Relaxed structures from a DFT study of these cases:
- the reaction Hf(Me2amd)2* + Cl* + H(Me2amd)(g) → Hf(Me2amd)3* + HCl(g) (Me2amd = N,N'-dimethylacetamidinate) at a top Hf atom (originally bonded to 4 O and 3 Cl) on chlorinated monoclinic HfO2(-111), with 9.2 Cl per nm²
- the reaction Hf(Me2amd)3* + Cl* → Hf vacancy + HfCl(Me2amd)3(g) (Me2amd = N,N'-dimethylacetamidinate) at a top Hf atom (originally bonded to 4 O and 3 Cl) on chlorinated monoclinic HfO2(-111), with 9.2 Cl per nm²
- the reaction Hf* + 4 Cl* → Hf vacancy + HfCl4(g) at a top Hf atom (originally bonded to 4 O and 3 Cl) on chlorinated monoclinic HfO2(-111), with 9.2 Cl per nm²
- the reaction Hf* + 4 Cl* + 3 H(Me2amd)(g) → Hf vacancy + HfCl(Me2amd)3(g) + 3 HCl(g) (Me2amd = N,N'-dimethylacetamidinate) at a top Hf atom (originally bonded to 4 O and 3 Cl) on chlorinated monoclinic HfO2(-111), with 9.2 Cl per nm²
- a top Hf atom (originally bonded to 4 O and 3 Cl) carrying 2 Me2amd (the surface has 2 Cl fewer; Me2amd = N,N'-dimethylacetamidinate) on chlorinated monoclinic HfO2(-111), with 9.2 Cl per nm²
- a top Hf atom (originally bonded to 4 O and 3 Cl) carrying 3 Me2amd (the surface has 3 Cl fewer; Me2amd = N,N'-dimethylacetamidinate) on chlorinated monoclinic HfO2(-111), with 9.2 Cl per nm²

They can include metastable forms and reference structures, such as a clean host or a free molecule. Learned potentials proposed many of the starting structures, and made any amorphous part.

A slab (C12Cl21H27Hf36N6O60), relaxed in r2SCAN+rVV10 with the first 42 atoms held:
162
Lattice="11.8704 0 0 -4.9449 11.0328 0 0 0 30" pbc="T T F"
Cl 4.511 2.11 6
Cl -1.092 5.788 6.001
Cl 5.171 9.465 6
Cl -0.351 2.509 6.469
Cl 5.913 6.187 6.468
Cl 0.31 9.863 6.469
Cl 7.944 3.608 6.684
Cl 2.34 7.286 6.684
Cl -3.265 10.963 6.684
Cl 7.888 0.628 6.99
Cl 2.283 4.305 6.99
Cl -3.322 7.982 6.99
O 10.39 0.469 8.192
Hf 9.594 2.335 8.177
O 4.785 4.146 8.191
Hf 3.989 6.012 8.177
O -0.821 7.824 8.192
Hf -1.616 9.69 8.177
Hf 3.752 2.41 8.281
Hf -1.853 6.087 8.281
Hf 4.413 9.765 8.281
O 4.139 0.48 8.472
O -1.466 4.158 8.473
O 4.799 7.835 8.473
Hf 6.124 0.074 8.667
Hf 0.519 3.752 8.666
Hf 6.784 7.429 8.666
O 1.78 2.051 8.759
O 8.045 5.729 8.76
O 2.44 9.406 8.759
Hf 0.452 0.42 8.874
Hf 6.717 4.098 8.874
Hf 1.112 7.775 8.874
O 5.896 2.092 9.122
O 0.29 5.77 9.121
O 6.556 9.447 9.121
O -0.585 2.196 9.509
O 5.681 5.873 9.509
O 0.076 9.551 9.509
O 8.383 2.891 9.671
O 2.777 6.569 9.671
O -2.828 10.246 9.671
O 3.772 2.968 10.358
O -1.879 6.57 10.438
O 4.422 10.243 10.374
O 6.601 0.199 10.73
O 7.3 7.529 10.723
O 0.973 3.89 10.754
O 0.209 0.283 10.986
O 6.506 3.962 10.964
O 0.865 7.644 10.978
Hf 6.139 9.363 11.242
Hf 5.411 2.02 11.276
Hf -0.184 5.729 11.305
O 4.171 0.411 11.443
O -1.454 4.092 11.497
Hf 5.982 5.942 11.504
O 4.924 7.727 11.541
Hf -0.297 2.318 11.636
Hf 0.346 9.659 11.615
Hf 8.504 3.467 11.742
Hf 2.924 7.218 11.724
Hf -2.712 10.843 11.701
O -1.58 9.047 11.823
Hf 8.37 0.054 11.932
O 9.653 1.672 11.856
Hf 2.794 3.779 11.935
O 4.116 5.396 11.985
Hf -2.788 7.426 12.065
O 1.74 1.872 12.239
O 2.376 9.206 12.228
O 7.212 1.907 12.485
O 7.795 5.565 12.494
O 1.666 5.656 12.468
O -3.983 9.262 12.501
O 5.1 10.102 12.824
O 4.46 2.836 12.852
O -1.081 6.556 12.945
O 0.449 10.09 13.632
O -0.186 2.925 13.674
O 2.615 0.015 13.762
O 8.865 3.502 13.808
O 3.165 7.44 13.773
O 2.396 3.73 13.998
O 3.059 10.958 14.049
O 0.196 0.271 14.21
O -3.289 7.336 14.178
Hf 1.55 1.777 14.374
Hf 2.091 9.087 14.411
O 6.459 3.874 14.46
Hf 2.268 5.759 14.543
Hf 7.553 1.959 14.594
Hf -3.606 9.424 14.634
Hf 7.92 5.335 14.654
Hf 5.292 10.59 14.734
O 0.911 7.449 14.848
Hf 4.514 3.367 14.916
O -1.53 8.989 14.921
O 5.709 1.418 15.034
Hf -1.08 7.103 15.083
Hf -0.727 10.985 15.137
O 9.602 1.456 15.16
Hf -1.408 3.297 15.191
O -2.042 5.247 15.262
O 3.931 5.236 15.331
O 3.264 1.783 15.423
O 6.513 9.171 15.387
Cl 0.601 4.958 16.206
Cl 3.808 9.147 16.277
Cl 6.749 6.292 16.462
Cl 0.2 2.013 16.686
Cl 0.854 9.949 16.723
Cl 8.27 3.257 16.784
Cl -2.786 10.531 16.818
H 2.864 6.834 17.322
Cl 4.95 3.234 17.457
Cl -1.434 7.27 17.479
H 5.703 7.983 18.12
C 2.476 6.746 18.343
H 1.388 6.835 18.306
N 2.945 5.518 18.92
H 2.873 7.607 18.89
H 8.967 4.858 18.987
H 0.242 5.455 19.08
H 0.288 3.691 19.227
H 7.983 6.282 19.231
C 5.757 8.117 19.197
H 8.412 1.821 19.403
H 6.792 8.393 19.436
C 2.189 4.603 19.514
H 5.109 8.962 19.458
C 0.694 4.627 19.618
Hf 4.841 4.664 19.651
C 8.237 5.316 19.661
H 4.622 1.161 19.843
N 7.034 4.532 19.8
N 5.348 6.893 19.854
H 6.33 0.782 19.975
H 1.896 1.793 20.027
N 2.928 3.638 20.066
C 7.033 3.257 20.166
C 8.267 2.419 20.307
C 5.526 1.378 20.415
N 5.797 2.796 20.365
H 9.148 3.042 20.44
H 8.726 5.493 20.628
C 2.315 2.52 20.737
H 0.403 4.69 20.67
C 5.103 6.842 21.143
H 8.176 1.734 21.15
H 3.066 2.003 21.331
H 5.366 1.027 21.442
H 1.509 2.825 21.415
N 4.705 5.623 21.556
H 5.756 8.829 21.647
C 5.225 7.993 22.093
H 4.231 8.332 22.397
C 4.358 5.34 22.922
H 3.955 4.329 22.975
H 5.747 7.679 22.998
H 3.595 6.024 23.314
H 5.224 5.386 23.595

A slab (C12Cl21H27Hf36N6O60), relaxed in r2SCAN+rVV10 with the first 42 atoms held:
162
Lattice="11.8704 0 0 -4.9449 11.0328 0 0 0 30" pbc="T T F"
Cl 4.511 2.11 6
Cl -1.092 5.788 6.001
Cl 5.171 9.465 6
Cl -0.351 2.509 6.469
Cl 5.913 6.187 6.468
Cl 0.31 9.863 6.469
Cl 7.944 3.608 6.684
Cl 2.34 7.286 6.684
Cl -3.265 10.963 6.684
Cl 7.888 0.628 6.99
Cl 2.283 4.305 6.99
Cl -3.322 7.982 6.99
O 10.39 0.469 8.192
Hf 9.594 2.335 8.177
O 4.785 4.146 8.191
Hf 3.989 6.012 8.177
O -0.821 7.824 8.192
Hf -1.616 9.69 8.177
Hf 3.752 2.41 8.281
Hf -1.853 6.087 8.281
Hf 4.413 9.765 8.281
O 4.139 0.48 8.472
O -1.466 4.158 8.473
O 4.799 7.835 8.473
Hf 6.124 0.074 8.667
Hf 0.519 3.752 8.666
Hf 6.784 7.429 8.666
O 1.78 2.051 8.759
O 8.045 5.729 8.76
O 2.44 9.406 8.759
Hf 0.452 0.42 8.874
Hf 6.717 4.098 8.874
Hf 1.112 7.775 8.874
O 5.896 2.092 9.122
O 0.29 5.77 9.121
O 6.556 9.447 9.121
O -0.585 2.196 9.509
O 5.681 5.873 9.509
O 0.076 9.551 9.509
O 8.383 2.891 9.671
O 2.777 6.569 9.671
O -2.828 10.246 9.671
O 3.765 2.915 10.396
O -1.824 6.595 10.376
O 4.416 10.282 10.363
O 6.599 0.215 10.742
O 1.021 3.866 10.741
O 7.286 7.541 10.734
O 0.227 0.296 10.986
O 6.492 3.942 10.994
O 0.878 7.651 10.979
Hf -0.139 5.697 11.234
Hf 6.116 9.35 11.223
Hf 5.43 2.055 11.303
O 4.872 7.758 11.448
O 4.184 0.413 11.503
O -1.395 4.072 11.463
Hf 0.337 9.672 11.618
Hf -0.271 2.307 11.657
Hf 8.536 3.483 11.692
Hf 5.994 5.951 11.673
Hf 2.939 7.199 11.686
Hf -2.704 10.833 11.706
O 4.026 5.39 11.843
Hf 8.379 0.071 11.918
O 9.687 1.666 11.9
Hf -2.842 7.396 11.938
O -1.565 9.036 11.866
Hf 2.82 3.77 11.962
O 8.124 5.459 12.225
O 1.772 1.835 12.308
O 2.339 9.238 12.267
O 7.232 1.904 12.548
O 1.632 5.623 12.478
O -4.005 9.283 12.468
O 5.097 10.096 12.817
O 4.523 2.911 12.917
O -1.075 6.536 12.852
O 6.084 6.133 13.6
O -0.142 2.961 13.688
O 8.845 3.549 13.831
O 3.167 7.43 13.767
O 0.406 10.133 13.76
O -2.337 10.943 13.826
O -3.271 7.331 14.028
O 2.393 3.728 14.084
O 3.095 10.965 14.052
O 0.195 0.279 14.257
Hf 1.611 1.741 14.415
Hf 2.101 9.065 14.383
Hf 7.657 5.367 14.478
Hf 2.188 5.799 14.509
Hf 7.762 1.952 14.606
O 0.835 7.471 14.574
Hf -3.695 9.362 14.568
O 6.474 3.622 14.73
Hf 5.28 10.582 14.714
Hf -1.158 7.012 14.766
Hf 4.465 3.522 15.011
O 9.721 1.507 15.086
O -1.717 8.865 15.135
Hf -1.391 3.429 15.182
O 3.5 1.706 15.328
O -2.138 5.342 15.257
O 6.441 9.117 15.346
Hf -0.831 10.722 15.28
O 3.825 5.328 15.396
Cl 6.186 0.985 16.252
Cl 0.428 5.354 16.309
Cl 3.689 9.238 16.314
Cl 0.383 2.304 16.647
Cl 6.976 6.248 16.657
Cl -2.95 10.622 16.836
Cl 8.59 3.185 16.926
Cl 0.445 9.211 16.918
Cl 4.873 3.598 17.542
H 2.27 7.108 17.938
H 2.584 5.404 18.297
H -1.97 5.985 18.385
C 2.75 6.422 18.647
N 4.166 6.643 18.733
H -2.969 7.402 18.67
H 6.898 9.635 19.006
C -2.61 6.481 19.128
C 4.694 7.799 19.139
H 2.882 8.963 19.125
H -1.571 3.887 19.229
N 6.012 7.736 19.233
Hf 5.93 5.48 19.251
H 4.369 9.915 19.266
H 7.659 1.695 19.495
H 3.248 2.86 19.48
N 8.134 5.662 19.496
H 2.237 6.534 19.613
C 3.88 8.985 19.557
N 7.151 3.719 19.817
C 8.301 4.376 19.803
C 6.762 8.849 19.759
H 5.998 2.021 19.987
H -1.978 6.751 19.985
C 7.033 2.323 20.141
C 9.643 3.78 20.096
H 7.755 8.513 20.053
H 9.574 2.724 20.345
C 3.288 3.328 20.462
N 4.359 4.291 20.484
H 2.307 3.79 20.647
H 3.784 8.99 20.647
H 6.297 9.302 20.644
H -1.756 4.316 20.923
H 7.295 2.108 21.186
H 3.425 2.533 21.207
N 5.67 5.808 21.376
C 4.687 4.926 21.584
H 7.142 7.108 22
C 6.273 6.598 22.414
H 2.947 4.706 22.802
H 5.598 7.368 22.812
C 4.033 4.689 22.911
H 4.298 3.697 23.286
H 6.622 5.989 23.256
H 4.327 5.43 23.651

A slab (C12Cl21H27Hf36N6O60), relaxed in r2SCAN+rVV10 with the first 42 atoms held:
162
Lattice="11.8704 0 0 -4.9449 11.0328 0 0 0 30" pbc="T T F"
Cl 4.511 2.11 6
Cl -1.092 5.788 6.001
Cl 5.171 9.465 6
Cl -0.351 2.509 6.469
Cl 5.913 6.187 6.468
Cl 0.31 9.863 6.469
Cl 7.944 3.608 6.684
Cl 2.34 7.286 6.684
Cl -3.265 10.963 6.684
Cl 7.888 0.628 6.99
Cl 2.283 4.305 6.99
Cl -3.322 7.982 6.99
O 10.39 0.469 8.192
Hf 9.594 2.335 8.177
O 4.785 4.146 8.191
Hf 3.989 6.012 8.177
O -0.821 7.824 8.192
Hf -1.616 9.69 8.177
Hf 3.752 2.41 8.281
Hf -1.853 6.087 8.281
Hf 4.413 9.765 8.281
O 4.139 0.48 8.472
O -1.466 4.158 8.473
O 4.799 7.835 8.473
Hf 6.124 0.074 8.667
Hf 0.519 3.752 8.666
Hf 6.784 7.429 8.666
O 1.78 2.051 8.759
O 8.045 5.729 8.76
O 2.44 9.406 8.759
Hf 0.452 0.42 8.874
Hf 6.717 4.098 8.874
Hf 1.112 7.775 8.874
O 5.896 2.092 9.122
O 0.29 5.77 9.121
O 6.556 9.447 9.121
O -0.585 2.196 9.509
O 5.681 5.873 9.509
O 0.076 9.551 9.509
O 8.383 2.891 9.671
O 2.777 6.569 9.671
O -2.828 10.246 9.671
O 3.753 2.903 10.423
O -1.838 6.565 10.354
O 4.433 10.284 10.373
O 1.03 3.836 10.744
O 7.271 7.545 10.731
O 6.609 0.243 10.771
O 0.226 0.279 10.985
O 6.489 3.96 10.964
O 0.876 7.644 11
Hf -0.107 5.677 11.238
Hf 6.095 9.349 11.245
Hf 5.411 2.082 11.317
O 4.198 0.406 11.506
O -1.366 4.068 11.511
O 4.845 7.76 11.467
Hf -0.249 2.277 11.635
Hf 8.558 3.491 11.648
Hf 5.934 5.962 11.629
Hf 0.387 9.675 11.649
Hf -2.678 10.817 11.678
O 4.01 5.366 11.808
Hf 2.899 7.17 11.764
O -1.544 9.027 11.842
Hf 8.378 0.097 11.917
O 9.674 1.695 11.869
Hf -2.816 7.42 11.881
Hf 2.805 3.758 12.044
O 1.786 1.771 12.32
O 8.049 5.45 12.252
O 2.4 9.236 12.267
O 1.586 5.564 12.518
O -3.995 9.272 12.502
O 7.275 2.06 12.562
O -1.128 6.516 12.795
O 4.537 2.921 12.939
O 5.123 10.127 12.86
O 6.031 6.243 13.589
O -0.179 2.601 13.685
O 0.459 10.186 13.724
O 3.054 7.319 13.792
O -2.341 10.868 13.81
O 7.986 0.072 13.97
O 8.976 3.763 13.971
O -3.206 7.295 13.967
O 2.302 3.632 14.142
Hf 7.593 5.461 14.317
Hf 1.596 1.612 14.438
Hf 2.219 9.057 14.456
Hf 7.815 2.065 14.607
O 0.784 7.51 14.613
Hf -3.527 9.308 14.582
O -4.733 11.031 14.636
Hf 2.006 5.717 14.684
Hf -1.079 6.924 14.721
O 6.513 3.76 14.791
Hf 5.082 10.546 14.789
O -0.22 5.086 15.026
O 9.724 1.458 15.078
Hf 4.452 3.494 15.073
O -1.595 8.857 15.087
O 3.501 1.617 15.242
Hf -1.224 3.376 15.18
O 3.855 5.301 15.185
Hf -0.741 10.724 15.23
O 3.738 9.372 15.645
Cl 6.435 8.438 15.856
Cl 6.198 1.15 16.193
Cl 9.005 6.111 16.451
Cl 0.573 2.487 16.68
Cl 0.77 9.326 16.813
Cl -2.792 10.555 16.892
Cl 8.785 3.09 17.01
Cl 1.663 6.067 17.172
H 4.448 7.22 17.305
Cl 4.497 3.497 17.515
H 9.11 0.026 18.075
H 5.296 9.681 18.13
C 4.473 7.234 18.398
H -0.566 4.815 18.618
H 4.37 6.201 18.731
H 5.451 7.602 18.724
C 4.538 10.23 18.684
H 6.618 0.675 18.888
N 3.39 8.013 18.949
H 2.102 4.198 19.047
H -2.199 5.316 19.046
H -3.362 8.495 19.003
C 3.4 9.339 19.078
N -0.681 6.796 19.198
H -0.693 11.015 19.209
C -1.145 5.437 19.304
Hf 1.27 7.797 19.371
C -1.394 7.877 19.516
N -0.627 8.96 19.57
N 2.262 9.795 19.594
H 5.001 10.673 19.57
H 8.577 6.887 19.736
H -2.227 10.333 19.724
C 6.992 0.175 19.789
C -2.871 7.887 19.767
C -1.147 10.27 19.866
H 7.906 0.693 20.097
C 2.212 4.421 20.106
H -0.988 5.037 20.314
N 1.842 5.798 20.339
H 3.257 4.215 20.363
H 6.252 0.327 20.574
H 1.574 3.728 20.668
H -3.093 8.338 20.737
H -0.925 10.565 20.9
C 1.896 6.362 21.517
N 1.44 7.63 21.486
H 1.088 9.474 22.344
H 2.735 4.711 22.606
C 1.578 8.534 22.596
C 2.41 5.734 22.773
H 2.627 8.764 22.826
H 3.25 6.315 23.16
H 1.635 5.743 23.542
H 1.11 8.146 23.508

A slab (C12Cl21H27Hf36N6O60), relaxed in r2SCAN+rVV10 with the first 42 atoms held:
162
Lattice="11.8704 0 0 -4.9449 11.0328 0 0 0 30" pbc="T T F"
Cl 4.511 2.11 6
Cl -1.092 5.788 6.001
Cl 5.171 9.465 6
Cl -0.351 2.509 6.469
Cl 5.913 6.187 6.468
Cl 0.31 9.863 6.469
Cl 7.944 3.608 6.684
Cl 2.34 7.286 6.684
Cl -3.265 10.963 6.684
Cl 7.888 0.628 6.99
Cl 2.283 4.305 6.99
Cl -3.322 7.982 6.99
O 10.39 0.469 8.192
Hf 9.594 2.335 8.177
O 4.785 4.146 8.191
Hf 3.989 6.012 8.177
O -0.821 7.824 8.192
Hf -1.616 9.69 8.177
Hf 3.752 2.41 8.281
Hf -1.853 6.087 8.281
Hf 4.413 9.765 8.281
O 4.139 0.48 8.472
O -1.466 4.158 8.473
O 4.799 7.835 8.473
Hf 6.124 0.074 8.667
Hf 0.519 3.752 8.666
Hf 6.784 7.429 8.666
O 1.78 2.051 8.759
O 8.045 5.729 8.76
O 2.44 9.406 8.759
Hf 0.452 0.42 8.874
Hf 6.717 4.098 8.874
Hf 1.112 7.775 8.874
O 5.896 2.092 9.122
O 0.29 5.77 9.121
O 6.556 9.447 9.121
O -0.585 2.196 9.509
O 5.681 5.873 9.509
O 0.076 9.551 9.509
O 8.383 2.891 9.671
O 2.777 6.569 9.671
O -2.828 10.246 9.671
O 3.775 2.921 10.383
O -1.835 6.605 10.399
O 4.42 10.268 10.369
O 6.608 0.207 10.732
O 1.013 3.879 10.741
O 7.298 7.539 10.75
O 0.218 0.284 10.983
O 6.498 3.945 10.999
O 0.881 7.658 10.977
Hf 6.131 9.338 11.23
Hf 5.443 2.04 11.273
Hf -0.172 5.728 11.284
O 4.87 7.756 11.445
O 4.186 0.424 11.479
O -1.402 4.068 11.46
Hf -0.279 2.303 11.633
Hf 0.344 9.671 11.614
Hf 8.54 3.473 11.684
Hf 6.005 5.965 11.678
Hf 2.938 7.202 11.689
Hf -2.703 10.838 11.687
O -1.56 9.059 11.849
Hf 8.383 0.042 11.922
O 9.681 1.65 11.893
Hf 2.794 3.785 11.918
O 4.034 5.387 11.865
Hf -2.792 7.399 12.013
O 1.755 1.849 12.263
O 8.132 5.451 12.261
O 2.344 9.221 12.279
O 7.223 1.88 12.532
O 1.637 5.644 12.482
O -3.987 9.28 12.485
O 5.095 10.08 12.83
O 4.523 2.882 12.903
O -1.066 6.562 12.905
O 6.105 6.185 13.601
O -0.146 2.943 13.674
O 0.453 10.197 13.713
O 8.847 3.493 13.801
O 3.177 7.429 13.796
O -2.355 11.024 13.79
O 2.408 3.726 14.009
O -3.283 7.335 14.128
O 3.083 10.956 14.079
O 0.184 0.27 14.248
Hf 1.568 1.765 14.378
Hf 7.695 5.366 14.43
Hf 2.08 9.055 14.42
Hf 2.225 5.783 14.506
Hf 7.762 1.947 14.563
Hf -3.684 9.378 14.578
O 6.49 3.659 14.679
O 0.854 7.433 14.696
Hf 5.282 10.573 14.727
Hf 4.477 3.438 14.891
O -1.625 8.958 14.904
Hf -1.165 7.038 15.007
O 9.688 1.498 15.122
O -2.128 5.265 15.13
Hf -1.379 3.408 15.168
Hf -0.836 10.777 15.187
O 3.395 1.757 15.386
O 3.838 5.193 15.448
O 6.453 9.114 15.371
Cl 5.994 1.315 16.17
Cl 0.535 5.116 16.243
Cl 3.709 9.282 16.34
Cl 0.302 2.137 16.655
Cl 6.842 6.092 16.724
Cl 0.626 9.466 16.773
Cl -2.882 10.517 16.825
Cl 8.581 3.228 16.964
Cl -1.715 7.193 17.386
H 2.67 3.503 17.714
H 3.288 5.153 17.782
H 5.051 7.775 18.016
N 4.752 3.717 18.098
C 3.372 4.168 18.229
H 3.265 1.471 18.362
C 5.074 2.561 18.711
H 3.477 7.388 18.702
H 7.586 8.108 18.718
H 6.523 0.361 18.936
Hf 6.652 4.677 18.939
C 4.546 7.494 18.937
N 6.367 2.466 18.957
H 8.03 1.243 19.121
C 4.048 1.555 19.115
H 4.482 0.573 19.292
H 3.059 4.233 19.28
C 6.979 1.237 19.405
H 9.917 2.729 19.384
N 5.117 6.268 19.419
H 4.65 8.322 19.649
N 7.906 6.314 19.72
C 7.894 7.749 19.703
H -0.841 5.553 19.885
H -3.002 8.194 19.915
H 3.57 1.89 20.042
N 8.567 4.239 19.984
C 8.908 5.532 20.076
C 9.508 3.191 20.291
H 7.173 8.13 20.438
H 6.92 1.112 20.493
C -1.61 5.993 20.523
H -1.515 7.072 20.464
C 4.962 5.835 20.645
N 5.626 4.688 20.843
H 9.02 2.403 20.868
H -1.52 3.552 20.885
H 3.201 6.857 21.284
H -1.423 5.673 21.551
C 4.166 6.55 21.692
H 6.327 3.127 21.993
H 4.689 7.46 21.998
C 5.76 4.049 22.124
H 4.792 3.781 22.565
H 4.005 5.933 22.573
H 6.304 4.665 22.852

A slab (C12Cl21H27Hf36N6O60), relaxed in r2SCAN+rVV10 with the first 42 atoms held:
162
Lattice="11.8704 0 0 -4.9449 11.0328 0 0 0 30" pbc="T T F"
Cl 4.511 2.11 6
Cl -1.092 5.788 6.001
Cl 5.171 9.465 6
Cl -0.351 2.509 6.469
Cl 5.913 6.187 6.468
Cl 0.31 9.863 6.469
Cl 7.944 3.608 6.684
Cl 2.34 7.286 6.684
Cl -3.265 10.963 6.684
Cl 7.888 0.628 6.99
Cl 2.283 4.305 6.99
Cl -3.322 7.982 6.99
O 10.39 0.469 8.192
Hf 9.594 2.335 8.177
O 4.785 4.146 8.191
Hf 3.989 6.012 8.177
O -0.821 7.824 8.192
Hf -1.616 9.69 8.177
Hf 3.752 2.41 8.281
Hf -1.853 6.087 8.281
Hf 4.413 9.765 8.281
O 4.139 0.48 8.472
O -1.466 4.158 8.473
O 4.799 7.835 8.473
Hf 6.124 0.074 8.667
Hf 0.519 3.752 8.666
Hf 6.784 7.429 8.666
O 1.78 2.051 8.759
O 8.045 5.729 8.76
O 2.44 9.406 8.759
Hf 0.452 0.42 8.874
Hf 6.717 4.098 8.874
Hf 1.112 7.775 8.874
O 5.896 2.092 9.122
O 0.29 5.77 9.121
O 6.556 9.447 9.121
O -0.585 2.196 9.509
O 5.681 5.873 9.509
O 0.076 9.551 9.509
O 8.383 2.891 9.671
O 2.777 6.569 9.671
O -2.828 10.246 9.671
O 3.771 2.924 10.367
O -1.881 6.596 10.421
O 4.453 10.283 10.38
O 6.621 0.205 10.732
O 0.996 3.85 10.73
O 7.293 7.548 10.761
O 0.234 0.271 10.996
O 6.496 3.984 10.968
O 0.878 7.651 10.995
Hf 5.458 2.01 11.236
Hf -0.2 5.715 11.278
Hf 6.123 9.365 11.274
O 4.849 7.763 11.387
O 4.203 0.406 11.472
O -1.419 4.085 11.503
Hf -0.276 2.29 11.613
Hf 5.978 5.979 11.572
Hf 8.51 3.501 11.715
Hf 2.918 7.2 11.705
Hf 0.392 9.656 11.654
Hf -2.674 10.807 11.696
O -1.546 9.037 11.839
Hf 8.393 0.094 11.924
O 9.663 1.702 11.856
Hf 2.787 3.764 11.918
O 4.069 5.363 11.864
Hf -2.785 7.416 12.06
O 2.453 9.217 12.249
O 1.778 1.815 12.286
O 7.939 5.518 12.405
O 1.587 5.572 12.437
O 7.217 1.982 12.475
O -3.95 9.26 12.585
O 4.502 2.829 12.832
O -1.105 6.534 12.926
O 5.164 10.174 12.875
O -0.165 2.742 13.627
O 0.501 10.108 13.65
O 3.045 7.258 13.735
O 8.856 3.57 13.845
O -2.295 10.981 13.815
O 8.011 0.077 13.995
O 2.515 3.73 14.034
Cl 5.816 6.813 13.966
O -3.195 7.332 14.257
Hf 1.533 1.685 14.401
Hf 1.894 5.724 14.487
Hf 2.253 9.04 14.452
O 0.26 0.108 14.562
Hf 7.62 1.998 14.625
O 6.445 3.866 14.595
Hf 7.826 5.372 14.602
Hf -3.421 9.383 14.704
Hf 4.531 3.181 14.781
Hf 5.114 10.652 14.822
O 0.912 7.486 14.941
O 5.704 1.469 15.048
O 0.095 5.057 14.988
O -1.455 8.938 15.007
Hf -1.298 3.498 15.104
Hf -1.072 6.916 15.091
O 9.672 1.555 15.225
Hf -0.63 10.898 15.167
O 3.299 1.727 15.446
O -2.29 5.232 15.534
O 3.861 9.291 15.517
Cl 3.711 5.253 16.162
Cl 6.56 9.01 16.292
Cl 0.449 2.531 16.658
Cl 1.122 9.972 16.691
Cl 7 5.906 16.926
Cl -2.556 10.536 16.942
Cl 8.009 2.803 17.037
Cl -0.918 7.055 17.509
H 3.759 1.591 18.014
H 5.483 1.212 18.092
C 4.689 1.8 18.548
N 5.058 3.198 18.477
H 2.174 4.513 18.593
H 8.02 0.721 18.664
H -0.838 4.43 18.904
H 3.177 6.53 18.95
H 10.115 2.925 19.046
C 4.245 4.151 18.957
H 4.726 7.364 18.986
Hf 6.885 4.298 19.11
N 4.878 5.297 19.122
H 2.507 2.903 19.23
C 2.798 3.948 19.29
C 4.172 6.521 19.404
H 7.11 8.216 19.411
C -1.604 3.908 19.492
N 9.012 4.614 19.487
H 4.576 1.444 19.581
C 7.883 0.866 19.734
N 7.607 6.246 19.946
N 7.374 2.194 19.976
C 8.867 5.839 19.997
H 7.195 0.084 20.081
H 8.855 0.692 20.216
H -1.846 7.628 20.169
H 2.586 4.327 20.292
C 7.218 7.584 20.302
H -1.209 3.751 20.505
H -0.931 6.151 20.454
H 4.046 6.701 20.48
C -1.892 6.633 20.61
H 6.254 7.573 20.814
H 7.937 8.066 20.969
C 6.995 2.566 21.177
N 6.501 3.81 21.183
H -2.067 6.744 21.684
H 5.654 5.46 22.078
H 6.34 0.908 22.347
H 8.068 1.203 22.423
C 7.096 1.697 22.392
C 6.101 4.51 22.372
H 5.354 3.959 22.956
H 6.946 4.74 23.035
H 6.952 2.262 23.309
